Relaxed crystal structures

RbScO2 (P63/mmc), relaxed in HSE06:
{"group": "P6_3/mmc", "cell": {"a": 3.25, "c": 12.78}, "sites": [["Rb", "2c", "1/3", "2/3", 0.25], ["Sc", "2a", 0, 0, 0], ["O", "4f", "1/3", "2/3", 0.5836]]}

ScAsO4 (I41/amd), relaxed in HSE06:
{"group": "I4_1/amd", "origin": 2, "cell": {"a": 6.728, "c": 6.11}, "sites": [["Sc", "4a", 0, 0.75, 0.125], ["As", "4b", 0, 0.25, 0.375], ["O", "16h", 0, 0.0636, 0.1924]]}

KScO2 (R-3m), relaxed in HSE06:
{"group": "R-3m", "cell": {"a": 3.214, "c": 18.323}, "sites": [["K", "3a", 0, 0, 0], ["Sc", "3b", 0, 0, 0.5], ["O", "6c", 0, 0, 0.2256]]}

NaScO2 (R-3m), relaxed in HSE06:
{"group": "R-3m", "cell": {"a": 3.155, "c": 16.253}, "sites": [["Na", "3a", 0, 0, 0], ["Sc", "3b", 0, 0, 0.5], ["O", "6c", 0, 0, 0.2342]]}

LiScO2 (I41/amd), relaxed in HSE06:
{"group": "I4_1/amd", "origin": 2, "cell": {"a": 4.163, "c": 9.367}, "sites": [["Li", "4a", 0, 0.75, 0.125], ["Sc", "4b", 0, 0.25, 0.375], ["O", "8e", 0, 0.25, 0.1483]]}

CaSc2O4 (Pnma), relaxed in HSE06:
{"group": "Pnma", "cell": {"a": 9.448, "b": 3.135, "c": 11.089}, "sites": [["Ca", "4c", 0.2439, 0.25, 0.1523], ["Sc", "4c", 0.0692, 0.25, 0.3873], ["Sc", "4c", 0.0804, 0.25, 0.893], ["O", "4c", 0.0799, 0.25, 0.5752], ["O", "4c", 0.2928, 0.25, 0.829], ["O", "4c", 0.3774, 0.25, 0.5239], ["O", "4c", 0.4775, 0.25, 0.2841]]}

ScBO3 (R-3c), relaxed in HSE06:
{"group": "R-3c", "cell": {"a": 4.753, "c": 15.351}, "sites": [["Sc", "6b", 0, 0, 0], ["B", "6a", 0, 0, 0.25], ["O", "18e", 0.2891, 0, 0.25]]}
